Relaxed point defects in InSe (P63/mmc)

Each is one defect in a periodic cell, named by the atoms that it adds and removes. Nearby atoms may have rearranged, and its site needn't be the most stable one. Unless it was free, the lattice is the bulk crystal's, which may come from another functional.

One interstitial S atom (In28SSe28, charge -2), relaxed in r2SCAN+rVV10:
57
Lattice="-8.0333 6.957 0 -10.0416 -3.4785 0 -2.0083 3.4785 16.9321" pbc="T T T"
Se -8.019 -2.266 1.496
Se -13.999 1.143 1.459
Se -10.061 1.243 1.453
Se -2.072 1.183 1.515
Se -12.116 4.611 1.468
Se -8.022 4.602 1.512
Se -6.036 1.172 1.632
In -6.02 -1.2 2.828
In -10.059 -1.117 2.825
In -16.03 2.331 2.832
In -12.051 2.328 2.81
In -8.091 2.337 2.828
In -3.999 2.375 2.831
In -10.059 5.785 2.831
S -8.019 6.96 4.234
In -10.064 -1.142 5.634
In -16.028 2.317 5.637
In -12.048 2.313 5.644
In -8.085 2.327 5.623
In -3.993 2.365 5.621
In -14.05 5.743 5.629
In -10.059 5.766 5.63
Se -6.031 1.161 6.82
Se -2.076 1.164 6.945
Se -13.988 1.127 7.003
Se -10.053 1.222 6.994
Se -12.112 4.596 6.99
Se -8.021 4.586 6.952
Se -16.049 4.677 6.965
Se -12.043 2.319 10.046
Se -8.024 2.305 10.033
Se -4.021 2.312 10.049
Se -18.073 5.795 10.043
Se -14.051 5.805 10.039
Se -10.033 5.802 10.031
Se -6.018 5.798 10.029
In -10.039 1.161 11.309
In -6.027 1.158 11.322
In -16.061 4.637 11.298
In -12.046 4.645 11.3
In -8.029 4.628 11.287
In -4.018 4.639 11.306
In -10.045 8.116 11.31
In -10.034 1.159 14.096
In -16.062 4.629 14.084
In -12.042 4.628 14.082
In -8.023 4.632 14.069
In -4.018 4.631 14.091
In -14.054 8.113 14.101
In -10.034 8.106 14.096
Se -14.046 5.783 15.346
Se -10.024 5.779 15.349
Se -12.045 2.31 15.356
Se -8.023 2.322 15.357
Se -18.061 5.79 15.355
Se -6.022 5.788 15.352
Se -12.035 9.27 15.362

One interstitial S atom (In28SSe28), loosely relaxed in r2SCAN+rVV10:
57
Lattice="-8.0333 6.957 0 -10.0416 -3.4785 0 -2.0083 3.4785 16.9321" pbc="T T T"
Se -7.828 4.54 1.242
Se -2.028 1.423 1.282
Se -12.152 4.611 1.473
Se -14.031 1.192 1.588
Se -10.009 1.209 1.577
Se -6.022 1.202 1.601
Se -8.076 -2.304 1.66
In -9.958 5.875 1.982
In -6.027 -1.114 2.846
In -12.013 2.337 2.842
In -3.969 2.333 2.829
In -8.033 2.434 2.83
In -10.126 -1.147 2.856
In -16.126 2.281 2.856
S -9.049 6.209 4.22
In -10.118 -1.137 5.622
In -12.009 2.345 5.619
In -3.963 2.335 5.625
In -8.027 2.444 5.627
In -14.054 5.839 5.615
In -6.069 5.764 5.622
In -9.947 5.879 6.463
Se -16.102 4.659 6.813
Se -14.019 1.19 6.877
Se -10.002 1.221 6.887
Se -6.016 1.2 6.851
Se -12.139 4.619 6.989
Se -2.026 1.42 7.178
Se -7.826 4.546 7.222
Se -12.026 2.295 10.021
Se -8.001 2.282 10.035
Se -18.037 5.786 10.049
Se -14.047 5.802 10.024
Se -10.023 5.794 10.049
Se -5.979 5.81 10.045
Se -4.016 2.311 10.068
In -6.015 1.139 11.337
In -14.033 1.16 11.316
In -10.021 1.154 11.301
In -16.035 4.641 11.324
In -12.056 4.615 11.279
In -7.992 4.613 11.273
In -10.022 8.13 11.31
In -8.013 4.61 14.049
In -10.015 1.157 14.073
In -16.035 4.633 14.097
In -12.036 4.62 14.059
In -3.997 4.65 14.096
In -14.061 8.078 14.117
In -9.995 8.092 14.092
Se -12.009 2.313 15.347
Se -18.037 5.802 15.348
Se -10.015 5.755 15.32
Se -6.027 5.782 15.339
Se -12.021 9.261 15.336
Se -8.018 2.316 15.364
Se -14.017 5.76 15.379

One interstitial S atom (In28SSe28, charge +2), relaxed in r2SCAN+rVV10:
57
Lattice="-8.0333 6.957 0 -10.0416 -3.4785 0 -2.0083 3.4785 16.9321" pbc="T T T"
Se -10.035 1.135 1.534
Se -1.985 1.162 1.545
Se -8.054 -2.296 1.574
Se -6.059 1.132 1.571
Se -14.092 1.159 1.633
Se -8.069 4.609 1.57
Se -12.088 4.672 1.551
In -4.018 2.21 2.824
In -8.048 2.296 2.848
In -16.173 2.371 2.844
In -11.969 2.366 2.797
In -10.061 5.805 2.82
In -6.053 -1.175 2.869
In -10.051 -1.148 2.855
In -10.123 -1.13 5.644
In -12.034 2.31 5.576
In -8.061 2.301 5.621
In -4.013 2.3 5.611
In -6.042 5.725 5.633
In -10.043 5.809 5.599
In -14.016 5.823 5.652
Se -14.035 1.15 6.843
Se -2.037 1.146 6.931
Se -10.067 1.162 6.924
Se -6.039 1.185 6.89
Se -16.093 4.629 6.899
Se -12.031 4.608 6.867
Se -8.074 4.626 6.884
Se -5.986 5.36 9.692
Se -13.725 5.978 9.701
In -15.733 4.407 9.774
Se -12.147 2.338 9.95
Se -8.129 2.332 10.01
Se -4.123 2.297 10.044
Se -10.012 5.773 10.016
Se -18.215 5.839 10.249
In -6.184 1.109 11.268
In -10.152 1.345 11.327
In -12.067 4.631 11.26
In -4.027 4.609 11.301
In -7.996 4.697 11.286
In -10.262 8.019 11.342
S -16.895 5.047 11.918
In -14.166 8.102 14.035
In -10.078 1.167 14.09
In -12.117 4.589 14.051
In -8.072 4.657 14.055
In -4.034 4.653 14.073
In -10.09 8.064 14.1
Se -8.08 2.326 15.335
Se -10.085 5.743 15.33
Se -12.13 9.258 15.281
Se -12.102 2.324 15.367
Se -6.059 5.576 15.51
Se -13.932 5.894 15.475
Se -18.37 5.937 15.552
In -16.161 4.649 15.757

One interstitial S atom (In28SSe28, charge -1, atomic moments summing to 0.5 μB), relaxed in r2SCAN+rVV10:
57
Lattice="-8.0333 6.957 0 -10.0416 -3.4785 0 -2.0083 3.4785 16.9321" pbc="T T T"
Se -2.072 1.286 1.408
Se -7.968 4.582 1.397
Se -14.013 1.167 1.502
Se -10.05 1.252 1.489
Se -12.139 4.624 1.498
Se -8.078 -2.287 1.628
Se -6.051 1.193 1.609
In -10.02 5.84 2.574
In -10.127 -1.076 2.831
In -6.04 -1.14 2.843
In -16.065 2.275 2.838
In -12.046 2.33 2.826
In -8.08 2.387 2.829
In -4.004 2.357 2.826
S -8.36 6.76 4.234
In -10.116 -1.096 5.62
In -12.035 2.315 5.629
In -8.067 2.378 5.627
In -3.989 2.352 5.624
In -5.999 5.738 5.628
In -14.063 5.808 5.615
In -9.99 5.836 5.904
Se -6.034 1.185 6.844
Se -16.098 4.659 6.835
Se -12.113 4.618 6.946
Se -13.994 1.155 6.965
Se -10.036 1.237 6.962
Se -2.063 1.281 7.054
Se -7.945 4.568 7.069
Se -12.03 2.297 10.038
Se -8.009 2.282 10.04
Se -18.052 5.783 10.038
Se -14.043 5.791 10.028
Se -10.024 5.789 10.038
Se -5.994 5.793 10.037
Se -4.012 2.304 10.062
In -10.026 1.142 11.309
In -6.015 1.137 11.328
In -14.043 1.151 11.316
In -16.047 4.63 11.306
In -12.043 4.622 11.289
In -8.01 4.613 11.28
In -10.025 8.11 11.308
In -10.019 1.147 14.09
In -16.044 4.622 14.087
In -12.032 4.615 14.071
In -8.013 4.608 14.059
In -4.002 4.628 14.099
In -14.048 8.087 14.107
In -10.013 8.091 14.093
Se -10.012 5.758 15.334
Se -6.023 5.778 15.342
Se -12.021 2.303 15.356
Se -8.012 2.307 15.366
Se -18.044 5.783 15.354
Se -14.027 5.765 15.361
Se -12.024 9.255 15.351

One interstitial S atom (In28SSe28, charge +1, atomic moments summing to 0.6 μB), loosely relaxed in r2SCAN+rVV10:
57
Lattice="-8.0333 6.957 0 -10.0416 -3.4785 0 -2.0083 3.4785 16.9321" pbc="T T T"
Se -7.833 4.524 1.227
Se -2.034 1.426 1.28
Se -12.143 4.622 1.467
Se -14.041 1.197 1.648
Se -10.007 1.214 1.594
Se -6.022 1.206 1.584
Se -8.07 -2.295 1.691
In -9.942 5.876 1.972
In -10.134 -1.144 2.843
In -6.003 -1.093 2.843
In -16.163 2.286 2.832
In -3.974 2.309 2.837
In -12 2.364 2.842
In -8.016 2.432 2.835
S -9.035 6.229 4.223
In -10.127 -1.143 5.627
In -3.963 2.303 5.627
In -11.998 2.367 5.618
In -8.011 2.437 5.63
In -6.11 5.767 5.64
In -14.028 5.861 5.613
In -9.936 5.88 6.475
Se -14.031 1.195 6.816
Se -16.091 4.669 6.776
Se -10 1.217 6.87
Se -6.014 1.201 6.874
Se -12.132 4.626 6.992
Se -2.021 1.423 7.186
Se -7.83 4.535 7.237
Se -12.031 2.29 10.019
Se -8.007 2.283 10.041
Se -14.048 5.8 10.028
Se -10.025 5.79 10.049
Se -5.985 5.805 10.048
Se -4.021 2.308 10.057
Se -18.04 5.782 10.055
In -6.017 1.14 11.337
In -14.036 1.15 11.312
In -10.025 1.152 11.299
In -16.033 4.636 11.321
In -12.056 4.612 11.28
In -7.998 4.614 11.281
In -10.033 8.127 11.308
In -10.014 1.153 14.071
In -16.034 4.626 14.099
In -12.031 4.618 14.062
In -8.018 4.61 14.058
In -3.996 4.641 14.091
In -14.059 8.079 14.115
In -10.004 8.089 14.087
Se -12.009 2.307 15.342
Se -18.038 5.797 15.338
Se -10.016 5.76 15.328
Se -6.019 5.779 15.341
Se -12.021 9.259 15.34
Se -8.019 2.312 15.361
Se -14.017 5.759 15.375

One interstitial Ni atom (In28NiSe28, charge +2, atomic moments summing to 1.8 μB), relaxed in r2SCAN+rVV10:
57
Lattice="-8.0333 6.957 0 -10.0416 -3.4785 0 -2.0083 3.4785 16.9321" pbc="T T T"
Se -6.043 1.164 1.442
Se -8.173 -2.398 1.53
Se -10.074 1.14 1.495
Se -1.882 1.095 1.511
Se -14.101 1.203 1.5
Se -12.029 4.655 1.506
Se -8.059 4.809 1.527
In -6.027 -1.155 2.715
In -8.055 2.32 2.704
In -4.024 2.336 2.696
In -12.062 2.329 2.788
In -10.044 -1.107 2.905
In -16.047 2.295 2.927
In -10.096 5.797 2.918
In -3.97 2.292 5.512
In -8.052 2.384 5.518
In -14.118 5.763 5.529
In -12.062 2.326 5.577
In -10.044 -1.149 5.68
In -10.065 5.795 5.693
In -6.032 5.79 5.703
Se -6.04 1.168 6.707
Se -14.037 1.101 6.84
Se -10.025 1.214 6.837
Se -2.034 1.174 6.9
Se -12.131 4.643 6.851
Se -8.056 4.615 6.915
Se -16.066 4.651 6.913
Se -12.029 2.339 10.012
Se -4.017 2.304 10.015
Se -18.05 5.78 10.027
Se -7.952 2.311 10.077
Se -10.059 5.74 10.091
Se -6.046 5.853 10.089
Se -14.044 5.787 10.221
In -14.051 1.165 11.226
In -10.019 1.16 11.233
In -10.04 8.103 11.247
In -5.965 1.192 11.398
In -12.032 4.57 11.408
In -8.022 4.628 11.351
In -16.114 4.663 11.416
In -9.988 1.158 14.008
In -4.035 4.66 14.002
In -10.039 8.059 14.022
In -8.021 4.624 14.14
In -16.058 4.618 14.232
In -12.028 4.633 14.223
In -14.056 8.11 14.212
Se -12.023 2.147 15.401
Se -8.054 2.298 15.422
Se -10.009 5.813 15.433
Se -5.983 5.752 15.427
Se -18.202 5.86 15.415
Se -11.91 9.352 15.398
Se -14.039 5.791 15.486
Ni -10.041 10.432 16.929

One interstitial Ni atom (In28NiSe28, charge +4), relaxed in r2SCAN+rVV10:
57
Lattice="-8.0333 6.957 0 -10.0416 -3.4785 0 -2.0083 3.4785 16.9321" pbc="T T T"
Se -8.207 -2.417 1.512
Se -10.077 1.136 1.48
Se -1.791 1.051 1.477
Se -14.1 1.237 1.456
Se -6.034 1.155 1.454
Se -12 4.666 1.502
Se -8.051 4.877 1.502
In -6.046 -1.199 2.639
In -8.063 2.372 2.604
In -3.955 2.352 2.572
In -12.06 2.335 2.761
In -10.027 -1.095 2.913
In -16.028 2.294 2.934
In -10.083 5.8 2.94
In -3.89 2.318 5.446
In -8.067 2.45 5.471
In -14.129 5.721 5.497
In -12.06 2.338 5.551
In -10.022 -1.147 5.683
In -10.053 5.811 5.712
In -6.024 5.797 5.707
Se -6.016 1.187 6.508
Se -14.022 1.094 6.811
Se -10.001 1.241 6.784
Se -12.134 4.652 6.824
Se -2.02 1.194 6.898
Se -8.047 4.626 6.923
Se -16.055 4.656 6.918
Se -12.038 2.329 10.003
Se -4.031 2.3 10.009
Se -18.065 5.76 10.032
Se -7.951 2.303 10.102
Se -10.083 5.714 10.139
Se -6.062 5.861 10.121
Se -14.069 5.768 10.42
In -10.031 1.146 11.215
In -14.059 1.158 11.224
In -10.065 8.1 11.243
In -5.956 1.235 11.43
In -8.026 4.616 11.377
In -12.016 4.506 11.455
In -16.195 4.637 11.483
In -9.999 1.157 13.987
In -4.049 4.659 13.997
In -10.057 8.045 14.013
In -8.023 4.618 14.167
In -12.017 4.583 14.319
In -14.037 8.153 14.288
In -16.127 4.603 14.359
Se -12.028 2.081 15.428
Se -8.082 2.287 15.429
Se -10.005 5.816 15.449
Se -18.294 5.903 15.447
Se -11.875 9.367 15.416
Se -5.982 5.716 15.47
Se -14.047 5.799 15.473
Ni -10.04 10.43 16.928

One interstitial Ni atom (In28NiSe28, charge +1, atomic moments summing to 0.8 μB), loosely relaxed in r2SCAN+rVV10:
57
Lattice="-8.0333 6.957 0 -10.0416 -3.4785 0 -2.0083 3.4785 16.9321" pbc="T T T"
Se -2.052 1.143 1.538
Se -14.065 1.153 1.546
Se -10.091 1.18 1.543
Se -6.058 1.181 1.543
Se -12.057 4.646 1.541
Se -8.069 4.619 1.547
Se -8.065 -2.317 1.791
In -10.191 -1.092 2.827
In -5.933 -1.087 2.827
In -16.087 2.183 2.829
In -12.085 2.343 2.838
In -8.072 2.3 2.836
In -4.037 2.315 2.832
In -10.047 5.795 2.837
Ni -16.082 4.648 4.238
In -10.186 -1.099 5.634
In -12.078 2.335 5.622
In -8.065 2.296 5.622
In -4.033 2.307 5.626
In -6.042 5.657 5.634
In -10.041 5.789 5.621
In -13.964 5.865 5.633
Se -16.095 4.635 6.676
Se -14.06 1.146 6.912
Se -2.049 1.137 6.921
Se -10.081 1.174 6.916
Se -6.053 1.177 6.918
Se -12.052 4.64 6.915
Se -8.067 4.611 6.914
Se -12.028 2.321 10.029
Se -8.007 2.324 10.03
Se -3.99 2.319 10.038
Se -18.042 5.789 10.022
Se -14.044 5.792 10.029
Se -10.018 5.797 10.035
Se -6.003 5.808 10.026
In -14.043 1.165 11.301
In -10.021 1.156 11.288
In -6.007 1.156 11.301
In -16.049 4.639 11.319
In -12.035 4.64 11.303
In -8.011 4.643 11.304
In -10.015 8.119 11.305
In -10.02 1.153 14.074
In -16.046 4.636 14.105
In -12.025 4.625 14.091
In -8.009 4.626 14.091
In -3.987 4.633 14.088
In -14.039 8.109 14.088
In -10.013 8.115 14.093
Se -12.014 2.306 15.368
Se -8.013 2.305 15.364
Se -18.049 5.804 15.373
Se -14.024 5.791 15.364
Se -10.012 5.791 15.358
Se -5.995 5.787 15.36
Se -12.025 9.269 15.356

One interstitial B atom (BIn28Se28, charge +3), loosely relaxed in r2SCAN+rVV10:
57
Lattice="-8.0333 6.957 0 -10.0416 -3.4785 0 -2.0083 3.4785 16.9321" pbc="T T T"
B -7.803 6.161 0.414
Se -1.102 0.571 1.003
Se -13.731 1.016 1.496
Se -9.792 0.996 1.471
Se -5.636 1.061 1.501
Se -11.703 4.53 1.513
Se -15.529 4.549 1.59
Se -7.674 4.618 1.701
In -9.648 -1.367 2.702
In -7.756 1.912 2.811
In -11.742 2.213 2.814
In -15.546 2.31 2.947
In -13.581 5.739 2.902
In -9.835 5.726 2.9
In -4.071 2.461 3.062
In -9.858 -1.268 5.501
In -11.834 2.262 5.597
In -7.813 2.258 5.605
In -15.811 2.246 5.713
In -13.795 5.741 5.669
In -9.861 5.76 5.681
In -3.8 2.276 5.846
Se -9.82 1.042 6.771
Se -15.883 4.613 6.822
Se -7.832 4.556 6.844
Se -5.861 1.099 6.933
Se -1.751 1.107 6.918
Se -11.819 4.543 6.928
Se -13.803 1.145 6.979
Se -14.284 5.91 9.948
Se -10.309 -0.996 10.044
Se -8.357 2.425 10.037
Se -10.272 5.95 10.041
Se -6.278 5.871 9.972
Se -12.262 2.421 10.087
Se -4.257 2.423 10.075
In -16.32 4.743 11.12
In -6.326 1.258 11.232
In -8.285 4.745 11.285
In -12.295 4.78 11.26
In -4.275 4.766 11.285
In -10.268 8.245 11.321
In -10.298 1.26 11.406
In -16.085 4.568 13.912
In -6.475 1.244 13.995
In -12.336 4.866 14.036
In -4.357 4.749 14.052
In -8.337 4.769 14.065
In -10.459 8.203 14.107
In -10.433 1.375 14.209
Se -4.476 2.412 15.265
Se -12.457 2.569 15.323
Se -8.353 2.465 15.39
Se -14.406 5.928 15.361
Se -10.323 5.918 15.392
Se -6.345 5.932 15.383
Se -18.711 6.039 15.731

One interstitial B atom (BIn28Se28, charge +1), relaxed in r2SCAN+rVV10:
57
Lattice="-8.0333 6.957 0 -10.0416 -3.4785 0 -2.0083 3.4785 16.9321" pbc="T T T"
B -8.045 6.928 0.02
Se -8.104 -2.365 1.505
Se -10.052 1.149 1.516
Se -1.956 1.117 1.51
Se -14.071 1.164 1.523
Se -6.056 1.174 1.496
Se -12.055 4.641 1.518
Se -8.054 4.687 1.503
In -6.03 -1.155 2.757
In -10.042 -1.14 2.841
In -16.061 2.292 2.838
In -12.053 2.314 2.797
In -8.054 2.306 2.791
In -4.031 2.31 2.768
In -10.066 5.778 2.841
In -10.043 -1.157 5.624
In -12.059 2.317 5.583
In -8.038 2.347 5.588
In -3.999 2.307 5.568
In -14.094 5.784 5.56
In -10.054 5.797 5.622
In -6.029 5.786 5.62
Se -6.028 1.156 6.814
Se -12.091 4.642 6.843
Se -14.059 1.137 6.855
Se -10.046 1.177 6.858
Se -2.02 1.164 6.874
Se -16.075 4.63 6.875
Se -8.048 4.643 6.883
Se -12.032 2.314 10.049
Se -7.994 2.312 10.083
Se -4.008 2.325 10.052
Se -18.058 5.794 10.05
Se -14.055 5.801 10.111
Se -10.034 5.782 10.071
Se -6.025 5.815 10.074
In -14.053 1.168 11.308
In -10.028 1.157 11.312
In -12.045 4.614 11.34
In -8.025 4.635 11.346
In -10.038 8.117 11.301
In -5.99 1.172 11.364
In -16.083 4.647 11.357
In -10.025 1.177 14.094
In -12.032 4.645 14.134
In -8.031 4.64 14.133
In -4.016 4.668 14.091
In -10.037 8.092 14.083
In -16.053 4.638 14.157
In -14.056 8.11 14.166
Se -12.031 2.28 15.423
Se -8.028 2.315 15.41
Se -18.123 5.831 15.413
Se -14.03 5.785 15.423
Se -10.033 5.804 15.409
Se -6.008 5.787 15.407
Se -11.978 9.32 15.418

One interstitial B atom (BIn28Se28, charge -1), relaxed in r2SCAN+rVV10:
57
Lattice="-8.0333 6.957 0 -10.0416 -3.4785 0 -2.0083 3.4785 16.9321" pbc="T T T"
B -8.514 6.119 0.051
Se -1.396 0.818 0.823
Se -10.165 1.136 1.503
Se -6.182 1.197 1.494
Se -14.06 0.984 1.578
Se -15.921 4.564 1.609
Se -12.101 4.742 1.57
Se -8.354 4.864 1.787
In -10.028 -1.28 2.643
In -8.161 2.305 2.736
In -16.027 2.207 2.832
In -12.132 2.368 2.783
In -6.04 -1.063 2.878
In -4.094 2.098 2.925
In -10.625 6.544 2.902
In -10.256 -1.158 5.456
In -8.118 2.404 5.536
In -12.183 2.422 5.567
In -6.08 5.828 5.613
In -10.143 5.927 5.577
In -4.271 2.533 5.673
In -14.132 5.917 5.654
Se -10.155 1.183 6.704
Se -16.235 4.727 6.75
Se -8.139 4.705 6.835
Se -2.174 1.305 6.87
Se -12.13 4.712 6.884
Se -6.228 1.234 6.967
Se -14.126 1.356 7.005
Se -9.839 5.749 10.026
Se -5.9 5.659 9.967
Se -13.887 5.825 9.951
Se -11.892 2.247 10.093
Se -3.83 2.252 10.146
Se -17.802 5.722 10.065
Se -7.897 2.23 10.168
In -11.922 4.648 11.223
In -13.957 1.135 11.328
In -9.764 8.071 11.269
In -9.916 1.027 11.404
In -5.851 1.076 11.386
In -15.736 4.47 11.419
In -7.868 4.587 11.35
In -11.964 4.718 13.985
In -7.908 4.604 14.128
In -3.974 4.798 14.106
In -9.78 8.023 14.057
In -9.908 0.882 14.199
In -16.24 4.968 14.192
In -14.073 7.985 14.202
Se -11.906 2.414 15.213
Se -11.882 9.23 15.323
Se -7.976 2.28 15.419
Se -13.911 5.717 15.432
Se -9.935 5.747 15.362
Se -5.981 5.906 15.355
Se -18.73 5.959 15.998

One interstitial B atom (BIn28Se28, charge -3), loosely relaxed in r2SCAN+rVV10:
57
Lattice="-8.0333 6.957 0 -10.0416 -3.4785 0 -2.0083 3.4785 16.9321" pbc="T T T"
B -0.976 0.253 0.292
Se -7.885 5.573 0.958
Se -9.98 1.101 1.531
Se -13.989 1.263 1.455
Se -6.034 1.301 1.588
Se -7.727 -2.088 1.665
Se -11.84 4.679 1.69
Se -1.856 0.962 2.071
In -15.983 2.479 2.73
In -3.991 2.458 2.737
In -11.958 2.291 2.797
In -9.805 -1.067 2.947
In -8.1 2.419 2.928
In -5.74 -0.958 2.955
In -9.496 4.947 2.957
In -3.886 2.267 5.538
In -5.937 5.685 5.519
In -11.871 2.219 5.582
In -9.79 5.653 5.619
In -9.871 -1.17 5.703
In -7.848 2.01 5.682
In -13.832 5.772 5.72
Se -13.94 1.114 6.799
Se -1.89 1.074 6.801
Se -15.891 4.522 6.845
Se -11.84 4.511 6.885
Se -7.795 4.46 6.897
Se -9.976 1.094 7.035
Se -5.733 1.096 7.028
Se -14.235 5.778 9.698
Se -8.293 2.445 9.901
Se -10.106 5.856 9.882
Se -18.185 5.861 9.958
Se -12.241 2.413 10.087
Se -4.189 2.385 10.093
Se -6.108 5.741 10.123
In -6.365 1.078 11.165
In -16.14 4.702 11.165
In -10.207 1.227 11.303
In -8.232 4.677 11.306
In -12.224 4.918 11.29
In -10.145 8.136 11.264
In -4.075 4.651 11.426
In -16.169 4.747 13.934
In -13.711 7.85 13.88
In -10.646 8.073 14.034
In -10.282 1.467 14.11
In -11.939 4.22 14.053
In -8.175 4.615 14.096
In -4.073 4.703 14.25
Se -18.3 5.851 14.964
Se -7.934 2.205 15.134
Se -14.045 5.559 15.244
Se -6.198 5.914 15.266
Se -10.161 5.819 15.365
Se -4.152 2.614 15.918
Se -12.266 1.811 16.107

One interstitial B atom (BIn28Se28, charge -2, atomic moments summing to 0.5 μB), loosely relaxed in r2SCAN+rVV10:
57
Lattice="-8.0333 6.957 0 -10.0416 -3.4785 0 -2.0083 3.4785 16.9321" pbc="T T T"
B -8.446 6.11 0.112
Se -1.377 0.78 0.83
Se -10.127 1.221 1.498
Se -6.077 1.246 1.535
Se -14.067 1.091 1.59
Se -12.129 4.77 1.584
Se -7.981 -2.277 1.676
Se -8.294 4.87 1.841
In -10.196 -1.181 2.707
In -8.095 2.304 2.753
In -12.105 2.409 2.79
In -6.058 -1.019 2.9
In -3.913 2.181 2.91
In -16.011 2.317 2.875
In -10.588 6.523 2.893
In -10.174 -1.12 5.537
In -12.129 2.426 5.579
In -8.075 2.42 5.556
In -10.092 5.96 5.58
In -16.058 2.397 5.655
In -4.211 2.554 5.665
In -14.086 5.943 5.678
Se -10.105 1.24 6.772
Se -8.087 4.734 6.839
Se -16.154 4.751 6.842
Se -2.131 1.314 6.897
Se -12.068 4.732 6.878
Se -6.172 1.27 6.981
Se -14.07 1.371 7.03
Se -13.929 5.752 9.811
Se -5.952 5.615 9.97
Se -17.893 5.703 10.041
Se -9.903 5.739 10.041
Se -11.97 2.205 10.108
Se -8.008 2.238 10.09
Se -3.924 2.23 10.096
In -12.005 4.625 11.199
In -5.979 1.001 11.264
In -15.785 4.477 11.33
In -9.871 8.074 11.284
In -9.97 1.006 11.392
In -7.931 4.559 11.35
In -3.985 4.555 11.357
In -12.018 4.689 13.969
In -7.932 4.551 14.134
In -3.98 4.634 14.144
In -16.304 4.908 14.086
In -14.022 7.982 14.075
In -9.666 8.009 14.075
In -9.888 0.844 14.194
Se -11.92 2.366 15.172
Se -13.998 5.7 15.349
Se -9.966 5.7 15.342
Se -5.984 5.859 15.308
Se -7.942 2.219 15.386
Se -11.862 9.126 15.353
Se -18.701 5.971 16.065

One interstitial B atom (BIn28Se28, atomic moments summing to 0.5 μB), loosely relaxed in r2SCAN+rVV10:
57
Lattice="-8.0333 6.957 0 -10.0416 -3.4785 0 -2.0083 3.4785 16.9321" pbc="T T T"
B -8.433 6.107 0.024
Se -1.339 0.802 0.803
Se -10.151 1.152 1.503
Se -6.141 1.199 1.501
Se -14.045 0.983 1.584
Se -15.905 4.564 1.596
Se -12.076 4.73 1.56
Se -8.29 4.858 1.742
In -10.006 -1.266 2.645
In -8.13 2.291 2.74
In -15.996 2.224 2.843
In -12.124 2.366 2.794
In -6.014 -1.071 2.86
In -4.034 2.09 2.918
In -10.563 6.508 2.875
In -10.244 -1.161 5.463
In -8.117 2.401 5.549
In -12.184 2.42 5.581
In -6.083 5.822 5.624
In -14.126 5.908 5.639
In -10.134 5.915 5.576
In -4.252 2.51 5.672
Se -10.152 1.179 6.711
Se -16.222 4.726 6.753
Se -8.136 4.696 6.848
Se -2.161 1.287 6.87
Se -12.125 4.716 6.887
Se -6.219 1.224 6.96
Se -14.131 1.335 7.006
Se -5.915 5.72 10.039
Se -17.9 5.793 10.002
Se -13.926 5.838 10.009
Se -9.868 5.762 10
Se -11.893 2.266 10.121
Se -3.881 2.277 10.128
Se -7.927 2.247 10.176
In -11.922 4.664 11.237
In -9.827 8.079 11.243
In -13.95 1.144 11.345
In -15.897 4.588 11.289
In -9.929 1.051 11.429
In -5.877 1.128 11.409
In -7.919 4.603 11.357
In -11.966 4.749 13.999
In -9.779 7.988 14.028
In -7.954 4.579 14.139
In -16.137 4.743 14.124
In -3.954 4.727 14.127
In -10.012 1.021 14.238
In -14.09 7.999 14.223
Se -11.967 2.466 15.268
Se -11.834 9.194 15.328
Se -13.987 5.702 15.424
Se -9.953 5.753 15.397
Se -5.982 5.822 15.379
Se -7.991 2.275 15.456
Se -18.634 5.94 15.924

One interstitial B atom (BIn28Se28, charge +2, atomic moments summing to 0.5 μB), loosely relaxed in r2SCAN+rVV10:
57
Lattice="-8.0333 6.957 0 -10.0416 -3.4785 0 -2.0083 3.4785 16.9321" pbc="T T T"
B -9.188 6.297 0.387
Se -2.002 0.878 1.403
Se -8.276 4.802 1.403
Se -8.077 -2.381 1.461
Se -14.22 1.046 1.501
Se -10.265 1.032 1.479
Se -6.249 1.125 1.48
Se -12.177 4.592 1.546
In -10.07 -1.282 2.759
In -6.145 -1.188 2.808
In -12.233 2.235 2.786
In -8.297 2.204 2.752
In -4.262 2.215 2.777
In -16.152 2.321 2.786
In -10.303 5.65 3.049
In -10.148 -1.238 5.559
In -4.101 2.231 5.585
In -12.17 2.276 5.567
In -8.158 2.314 5.574
In -14.168 5.748 5.594
In -6.154 5.747 5.586
In -10.152 5.739 5.827
Se -14.185 1.089 6.8
Se -10.155 1.096 6.791
Se -6.155 1.128 6.815
Se -16.187 4.586 6.842
Se -2.104 1.156 6.907
Se -12.215 4.555 6.916
Se -8.102 4.566 6.927
Se -11.876 2.391 10.052
Se -7.862 2.385 10.082
Se -3.858 2.394 10.073
Se -17.909 5.882 10.054
Se -13.894 5.897 10.071
Se -9.871 5.883 10.06
Se -5.855 5.878 10.057
In -13.893 1.241 11.302
In -9.884 1.235 11.334
In -5.852 1.247 11.349
In -15.906 4.721 11.319
In -11.888 4.715 11.307
In -7.867 4.715 11.323
In -9.877 8.205 11.307
In -9.886 1.242 14.115
In -13.876 1.388 14.092
In -15.882 4.716 14.107
In -11.859 4.749 14.089
In -7.85 4.708 14.105
In -9.74 8.151 14.096
In -13.989 8.14 14.161
Se -11.862 2.439 15.396
Se -7.884 2.412 15.42
Se -17.861 5.886 15.402
Se -13.869 5.852 15.416
Se -9.851 5.878 15.391
Se -5.86 5.883 15.405
Se -11.775 9.425 15.421
